Relaxed structures from a DFT study of interstitial H at the perfect basal screw dislocation in AlN (P63mc)

They can include metastable forms and reference structures, such as a clean host or a free molecule. Learned potentials proposed many of the starting structures, and made any amorphous part.

The host after the guest has left (288 Al and 288 N atoms), relaxed in r2SCAN:
576
Lattice="16.2484 -14.9327 1.5532 16.1962 14.9327 -1.5536 0 0 12.4276" pbc="T T T"
N 22.727 7.171 -0.656
Al 10.132 7.762 -0.598
Al 20.933 7.767 -0.48
N 20.938 9.665 -0.458
Al 11.934 10.241 -0.451
N 20.931 4.703 -0.373
Al 11.943 5.281 -0.385
N 11.929 7.176 -0.438
N 17.327 7.179 -0.367
Al 15.532 7.766 -0.36
N 15.534 9.661 -0.362
Al 17.328 10.253 -0.357
N 15.538 4.688 -0.28
Al 17.329 5.284 -0.292
N 17.325 12.149 -0.288
Al 15.532 12.737 -0.264
N 11.927 2.189 -0.162
Al 20.904 2.805 -0.223
N 17.317 2.197 -0.118
Al 15.529 2.79 -0.13
N 15.558 -0.298 0.12
Al 17.342 0.299 0.096
N 20.942 -0.304 0.182
Al 11.958 0.287 0.16
N 3.774 2.199 0.183
Al 29.061 2.791 0.178
N 17.351 -2.784 0.29
Al 15.558 -2.196 0.266
Al 22.703 0.322 0.251
N 25.4 2.185 0.319
N 11.963 -2.8 0.359
Al 20.954 -2.201 0.384
N 10.2 -0.31 0.352
Al 10.177 -2.196 0.503
Al 7.442 2.788 0.519
N 10.163 -5.273 0.624
Al 22.757 -4.675 0.625
N 22.745 -2.775 0.595
N 7.44 4.684 0.582
Al 25.447 5.271 0.602
N 26.385 -5.273 0.932
Al 6.535 -4.674 0.931
N 9.215 7.171 0.94
Al 23.643 7.763 0.873
N 6.523 -2.775 0.96
Al 23.664 2.788 1.037
N 23.662 4.685 0.973
Al 9.225 5.271 0.953
Al 26.399 -2.197 1.053
N 20.023 7.185 1.091
Al 12.837 7.763 1.123
N 12.84 9.655 1.11
Al 20.026 10.251 1.113
N 28.185 -2.8 1.197
Al 4.732 -2.201 1.172
N 26.422 -0.311 1.204
N 9.178 2.185 1.236
N 12.847 4.686 1.195
Al 20.022 5.291 1.181
N 14.632 7.175 1.194
Al 18.228 7.769 1.178
N 18.231 9.664 1.188
Al 14.633 10.248 1.193
Al 6.481 0.323 1.304
N 18.231 4.695 1.269
Al 14.639 5.279 1.258
N 14.633 12.143 1.273
Al 18.227 12.738 1.273
N 4.72 -0.303 1.373
N 31.78 -0.297 1.435
Al 28.18 0.287 1.396
N 14.626 2.194 1.44
N 19.997 2.199 1.373
Al 12.839 2.791 1.378
Al 18.216 2.796 1.411
Al 1.12 0.299 1.46
N 14.652 -12.739 1.669
Al 18.242 -12.136 1.698
N 12.873 -0.304 1.729
N 18.248 -0.297 1.675
Al 14.652 0.293 1.656
Al 20.03 0.307 1.687
N 28.149 2.189 1.717
N 18.257 -10.238 1.84
N 14.659 -2.79 1.836
Al 18.253 -2.195 1.836
Al 4.682 2.806 1.779
N 12.873 -10.247 1.914
Al 14.665 -9.653 1.851
Al 20.048 -9.642 1.928
N 14.658 -7.758 1.915
Al 18.254 -7.164 1.931
N 18.257 -5.269 1.922
Al 14.659 -4.685 1.917
N 20.044 -2.786 1.937
Al 12.867 -2.2 1.884
Al 9.222 0.272 1.898
N 6.436 2.175 1.938
Al 26.374 2.795 1.884
N 20.049 -7.749 2.018
Al 12.863 -7.17 1.987
N 12.866 -5.277 2
Al 20.053 -4.682 1.996
N 23.724 -0.296 1.951
N 9.238 -2.78 2.102
N 26.378 4.682 2.109
Al 6.505 5.27 2.124
N 9.241 -7.762 2.169
Al 23.669 -7.17 2.236
N 23.677 -5.268 2.203
Al 9.248 -4.681 2.193
Al 23.677 -2.192 2.16
N 7.454 -5.267 2.459
Al 25.471 -4.681 2.47
Al 7.455 -2.19 2.502
Al 22.727 5.271 2.537
N 22.727 7.171 2.451
Al 10.132 7.761 2.509
N 25.46 -2.781 2.561
N 10.156 4.682 2.554
Al 20.933 7.767 2.627
N 20.938 9.665 2.649
N 3.822 -2.785 2.725
N 7.502 -0.295 2.711
N 22.658 2.173 2.724
N 20.931 4.703 2.734
Al 11.943 5.281 2.721
N 11.928 7.176 2.669
N 17.327 7.179 2.739
Al 15.532 7.766 2.747
N 15.535 9.661 2.745
Al 11.934 10.241 2.656
Al 17.328 10.253 2.75
Al 29.089 -2.2 2.779
Al 25.444 0.27 2.765
Al 10.152 2.795 2.778
N 15.538 4.688 2.827
Al 17.329 5.284 2.815
N 17.325 12.149 2.819
Al 15.532 12.737 2.843
N 29.095 -0.304 2.933
N 11.927 2.189 2.945
Al 20.905 2.805 2.883
N 2.026 -0.297 2.987
Al 3.807 0.308 2.975
Al 30.874 0.294 3.007
N 17.317 2.197 2.989
Al 15.529 2.79 2.977
N 17.343 -12.735 3.227
Al 15.555 -12.143 3.239
N 15.557 -0.298 3.227
Al 17.343 0.299 3.203
N 20.942 -0.304 3.289
Al 11.958 0.287 3.267
N 3.774 2.199 3.29
Al 29.061 2.791 3.285
N 15.564 -10.245 3.389
Al 17.355 -9.649 3.401
N 17.351 -2.784 3.397
Al 15.558 -2.196 3.373
Al 22.704 0.321 3.359
N 25.399 2.185 3.426
N 20.957 -10.229 3.482
Al 11.968 -9.652 3.495
N 11.955 -7.756 3.547
N 17.353 -7.753 3.476
Al 15.559 -7.167 3.469
N 15.561 -5.272 3.471
Al 17.355 -4.68 3.466
N 11.963 -2.8 3.465
Al 20.954 -2.202 3.491
N 10.2 -0.31 3.459
Al 20.959 -7.166 3.588
N 20.964 -5.269 3.567
Al 11.96 -4.692 3.56
Al 10.177 -2.196 3.61
Al 7.442 2.788 3.626
Al 10.158 -7.171 3.707
N 10.163 -5.273 3.731
Al 22.758 -4.675 3.732
N 22.745 -2.776 3.702
N 7.44 4.684 3.689
Al 25.447 5.271 3.709
N 22.753 -7.763 3.764
N 26.385 -5.274 4.039
Al 6.535 -4.674 4.038
N 9.214 7.171 4.047
Al 23.643 7.763 3.98
N 6.523 -2.775 4.067
Al 23.663 2.788 4.142
N 23.662 4.684 4.08
Al 9.225 5.271 4.06
Al 26.399 -2.197 4.16
N 20.023 7.184 4.198
Al 12.837 7.763 4.23
N 12.84 9.655 4.217
Al 20.026 10.251 4.22
N 28.185 -2.8 4.304
Al 4.732 -2.201 4.279
N 26.422 -0.311 4.311
N 9.178 2.185 4.343
N 12.847 4.686 4.302
Al 20.022 5.291 4.287
N 14.632 7.175 4.301
Al 18.228 7.769 4.285
N 18.231 9.664 4.295
Al 14.633 10.248 4.3
Al 6.481 0.323 4.411
N 18.231 4.695 4.375
Al 14.639 5.279 4.365
N 14.633 12.143 4.38
Al 18.227 12.738 4.38
N 4.72 -0.303 4.48
N 31.78 -0.297 4.542
Al 28.18 0.287 4.503
N 14.626 2.194 4.547
N 19.997 2.199 4.479
Al 12.838 2.791 4.484
Al 18.216 2.796 4.518
Al 1.12 0.299 4.567
N 14.652 -12.739 4.776
Al 18.242 -12.136 4.804
N 12.873 -0.304 4.836
N 18.248 -0.297 4.782
Al 14.652 0.293 4.763
Al 20.03 0.308 4.794
N 28.149 2.189 4.824
N 18.257 -10.238 4.947
N 14.659 -2.79 4.943
Al 18.253 -2.196 4.943
Al 4.682 2.806 4.886
N 12.873 -10.247 5.021
Al 14.665 -9.653 4.958
Al 20.048 -9.642 5.035
N 14.658 -7.757 5.022
Al 18.254 -7.164 5.038
N 18.257 -5.269 5.028
Al 14.659 -4.685 5.024
N 20.044 -2.786 5.044
Al 12.867 -2.2 4.991
Al 9.222 0.272 5.005
N 6.436 2.175 5.045
Al 26.374 2.795 4.991
N 20.049 -7.749 5.124
Al 12.863 -7.17 5.093
N 12.866 -5.277 5.107
Al 20.053 -4.682 5.103
N 23.726 -0.296 5.059
N 9.238 -2.78 5.208
N 26.378 4.681 5.216
Al 6.505 5.27 5.231
N 9.241 -7.762 5.276
Al 23.669 -7.17 5.343
N 23.677 -5.267 5.31
Al 9.248 -4.681 5.3
Al 23.677 -2.191 5.267
N 7.454 -5.267 5.566
Al 25.471 -4.681 5.576
Al 7.455 -2.19 5.609
Al 22.728 5.27 5.644
N 22.727 7.17 5.558
Al 10.132 7.762 5.616
N 25.46 -2.781 5.668
N 10.156 4.682 5.66
Al 20.933 7.766 5.734
N 3.822 -2.785 5.832
N 7.502 -0.296 5.817
N 22.659 2.175 5.83
N 20.931 4.703 5.84
Al 11.943 5.281 5.828
N 11.929 7.176 5.776
N 17.327 7.179 5.846
N 20.938 9.664 5.756
Al 11.934 10.24 5.763
Al 29.089 -2.2 5.886
Al 25.445 0.27 5.872
Al 10.152 2.796 5.885
N 15.538 4.688 5.934
Al 17.329 5.284 5.921
Al 15.532 7.766 5.854
N 15.535 9.661 5.852
Al 17.328 10.253 5.857
N 17.325 12.149 5.926
Al 15.532 12.737 5.95
N 29.096 -0.304 6.04
Al 20.905 2.805 5.99
N 2.026 -0.296 6.094
Al 3.807 0.308 6.082
Al 30.874 0.294 6.114
N 11.927 2.189 6.052
N 17.317 2.197 6.096
Al 15.529 2.79 6.084
N 17.343 -12.735 6.334
Al 15.554 -12.142 6.346
N 15.558 -0.298 6.334
Al 17.343 0.299 6.309
N 20.942 -0.304 6.396
Al 11.958 0.287 6.374
N 3.774 2.199 6.397
Al 29.061 2.791 6.392
N 15.564 -10.245 6.496
Al 17.355 -9.649 6.508
N 17.351 -2.784 6.504
Al 15.558 -2.196 6.48
Al 22.704 0.322 6.465
N 25.4 2.185 6.533
N 20.957 -10.229 6.588
Al 11.969 -9.652 6.602
N 17.353 -7.754 6.583
Al 15.559 -7.167 6.576
N 15.561 -5.272 6.578
Al 17.355 -4.68 6.573
N 11.963 -2.8 6.572
Al 20.954 -2.201 6.598
N 10.2 -0.31 6.566
N 11.955 -7.756 6.654
Al 20.959 -7.167 6.695
N 20.964 -5.269 6.674
Al 11.96 -4.692 6.667
Al 10.177 -2.196 6.717
Al 7.442 2.788 6.733
Al 10.158 -7.171 6.814
N 10.163 -5.273 6.838
Al 22.758 -4.675 6.839
N 22.745 -2.775 6.809
N 7.44 4.684 6.796
Al 25.447 5.271 6.816
N 22.753 -7.763 6.871
N 26.385 -5.273 7.146
Al 6.535 -4.675 7.145
Al 23.643 7.762 7.086
N 6.523 -2.775 7.174
N 23.662 4.683 7.187
Al 9.225 5.271 7.167
N 9.215 7.171 7.154
Al 26.399 -2.197 7.267
Al 23.664 2.787 7.25
N 20.023 7.184 7.305
Al 12.837 7.763 7.337
N 12.84 9.655 7.324
Al 20.026 10.251 7.327
N 28.185 -2.8 7.411
Al 4.732 -2.201 7.386
N 26.422 -0.311 7.418
N 12.847 4.686 7.409
Al 20.022 5.29 7.394
N 14.632 7.175 7.408
Al 18.228 7.769 7.391
N 18.231 9.664 7.401
Al 14.633 10.248 7.406
Al 6.481 0.323 7.518
N 9.178 2.185 7.45
N 18.231 4.695 7.482
Al 14.639 5.279 7.472
N 14.633 12.143 7.487
Al 18.227 12.737 7.487
N 4.72 -0.303 7.587
N 31.78 -0.298 7.649
Al 28.181 0.287 7.61
N 19.996 2.199 7.586
Al 12.839 2.791 7.591
Al 18.216 2.796 7.625
Al 1.12 0.299 7.674
N 14.626 2.194 7.654
N 14.652 -12.739 7.883
Al 18.242 -12.136 7.911
N 12.873 -0.304 7.943
N 18.248 -0.297 7.889
Al 14.652 0.293 7.869
Al 20.03 0.308 7.901
N 28.149 2.189 7.931
Al 18.253 -2.195 8.05
Al 4.682 2.806 7.993
N 12.873 -10.247 8.128
N 18.257 -10.238 8.054
Al 14.665 -9.654 8.065
Al 20.048 -9.642 8.142
N 14.658 -7.758 8.129
Al 18.254 -7.164 8.145
N 18.257 -5.269 8.135
Al 14.659 -4.685 8.131
N 14.659 -2.79 8.05
Al 12.867 -2.2 8.098
Al 9.222 0.272 8.112
Al 26.374 2.795 8.098
N 20.049 -7.749 8.231
Al 12.863 -7.17 8.2
N 12.866 -5.277 8.213
Al 20.053 -4.682 8.209
N 20.044 -2.786 8.151
N 23.724 -0.296 8.165
N 6.436 2.175 8.152
N 9.238 -2.78 8.315
N 26.378 4.682 8.323
Al 6.505 5.27 8.338
N 9.241 -7.762 8.383
Al 23.669 -7.17 8.45
N 23.677 -5.268 8.417
Al 9.248 -4.681 8.407
Al 23.677 -2.191 8.374
N 7.454 -5.267 8.673
Al 25.47 -4.681 8.683
Al 7.455 -2.19 8.716
N 22.727 7.17 8.665
Al 10.132 7.762 8.723
N 25.46 -2.781 8.775
N 10.156 4.682 8.767
Al 22.728 5.27 8.751
Al 20.933 7.766 8.841
N 3.822 -2.785 8.939
N 7.502 -0.295 8.924
N 22.659 2.175 8.937
N 20.931 4.703 8.948
Al 11.943 5.281 8.935
N 11.928 7.176 8.883
N 20.938 9.664 8.863
Al 11.934 10.241 8.87
Al 29.089 -2.2 8.993
Al 25.445 0.271 8.979
Al 10.152 2.795 8.992
N 15.538 4.688 9.041
Al 17.329 5.284 9.028
N 17.327 7.179 8.953
Al 15.532 7.766 8.961
N 15.535 9.661 8.959
Al 17.328 10.252 8.964
N 17.325 12.148 9.033
N 29.096 -0.304 9.147
Al 20.904 2.805 9.097
Al 15.532 12.737 9.057
N 2.026 -0.297 9.201
Al 3.807 0.308 9.189
Al 30.874 0.294 9.221
N 11.927 2.189 9.159
N 17.317 2.197 9.203
Al 15.528 2.79 9.19
N 17.343 -12.736 9.441
N 15.557 -0.298 9.441
Al 17.342 0.299 9.416
Al 15.555 -12.143 9.453
N 20.942 -0.304 9.503
Al 11.958 0.287 9.481
N 3.774 2.199 9.504
Al 29.061 2.791 9.499
N 15.564 -10.245 9.603
Al 17.356 -9.649 9.615
N 17.351 -2.784 9.611
Al 15.558 -2.196 9.587
Al 22.703 0.322 9.572
N 25.4 2.185 9.64
N 20.957 -10.229 9.695
Al 11.969 -9.652 9.708
N 17.353 -7.753 9.69
Al 15.559 -7.167 9.683
N 15.561 -5.272 9.685
Al 17.355 -4.68 9.68
N 11.963 -2.8 9.679
Al 20.954 -2.202 9.704
N 10.2 -0.31 9.673
N 11.955 -7.756 9.761
Al 20.959 -7.167 9.802
N 20.964 -5.269 9.78
Al 11.96 -4.692 9.774
Al 10.177 -2.196 9.824
Al 7.442 2.788 9.84
Al 10.158 -7.171 9.921
N 10.163 -5.273 9.945
Al 22.758 -4.675 9.945
N 22.745 -2.776 9.916
N 7.44 4.684 9.903
Al 25.447 5.271 9.923
N 22.753 -7.763 9.978
Al 23.643 7.763 10.193
N 26.385 -5.273 10.253
Al 6.535 -4.674 10.252
N 6.523 -2.775 10.281
N 23.662 4.684 10.294
Al 9.225 5.271 10.274
N 9.215 7.171 10.261
Al 26.399 -2.196 10.374
Al 23.664 2.788 10.357
N 20.023 7.184 10.412
Al 12.837 7.763 10.444
N 12.84 9.655 10.431
Al 20.026 10.251 10.434
N 28.185 -2.8 10.518
Al 4.732 -2.201 10.492
N 26.422 -0.311 10.525
N 12.847 4.686 10.516
Al 20.022 5.291 10.501
N 14.632 7.175 10.515
Al 18.228 7.769 10.498
N 18.231 9.664 10.508
Al 14.633 10.248 10.513
Al 6.481 0.323 10.625
N 9.178 2.185 10.557
N 18.231 4.695 10.589
Al 14.639 5.279 10.579
N 14.633 12.143 10.594
Al 18.227 12.738 10.594
N 4.72 -0.303 10.694
Al 28.18 0.287 10.717
N 19.996 2.199 10.693
Al 12.838 2.791 10.698
Al 18.215 2.796 10.732
N 31.78 -0.297 10.756
Al 1.12 0.299 10.781
N 14.626 2.194 10.761
N 14.652 -12.739 10.99
Al 18.242 -12.136 11.018
N 18.248 -0.297 10.996
Al 14.652 0.294 10.977
Al 20.03 0.308 11.008
N 28.149 2.189 11.038
N 12.873 -0.304 11.05
Al 4.682 2.806 11.099
N 12.873 -10.247 11.235
N 18.257 -10.238 11.161
Al 14.665 -9.653 11.172
Al 20.048 -9.642 11.249
N 14.658 -7.757 11.236
N 18.257 -5.269 11.242
Al 14.659 -4.685 11.237
N 14.659 -2.79 11.157
Al 12.867 -2.2 11.204
Al 18.253 -2.196 11.156
Al 9.222 0.272 11.219
Al 26.374 2.795 11.205
N 20.049 -7.749 11.338
Al 12.863 -7.169 11.307
Al 18.254 -7.164 11.252
N 12.866 -5.277 11.32
Al 20.053 -4.682 11.316
N 20.044 -2.786 11.258
N 23.724 -0.296 11.272
N 6.436 2.175 11.259
N 9.238 -2.78 11.422
N 26.378 4.682 11.429
Al 6.505 5.27 11.445
N 9.241 -7.762 11.49
N 23.677 -5.268 11.524
Al 9.248 -4.681 11.514
Al 23.677 -2.191 11.481
Al 23.669 -7.17 11.557
N 7.454 -5.267 11.78
Al 25.47 -4.681 11.79
Al 7.455 -2.19 11.823
N 25.46 -2.78 11.882
N 10.156 4.682 11.874
Al 22.727 5.271 11.858
N 3.822 -2.785 12.046
N 7.502 -0.296 12.031
N 22.659 2.175 12.045
Al 29.089 -2.2 12.1
Al 25.444 0.271 12.086
Al 10.152 2.796 12.099
N 2.026 -0.296 12.308
N 29.095 -0.304 12.254
Al 3.807 0.308 12.296
Al 30.874 0.294 12.328
N 17.343 -12.735 12.548
Al 15.555 -12.142 12.56
N 15.564 -10.245 12.71
Al 17.355 -9.649 12.722
N 20.957 -10.229 12.802
Al 11.969 -9.652 12.815
N 17.353 -7.754 12.797
Al 15.559 -7.167 12.79
N 15.561 -5.272 12.792
Al 17.355 -4.68 12.787
N 11.955 -7.756 12.868
Al 20.959 -7.167 12.909
N 20.964 -5.269 12.887
Al 11.96 -4.692 12.881
Al 10.158 -7.171 13.028
N 22.753 -7.763 13.085
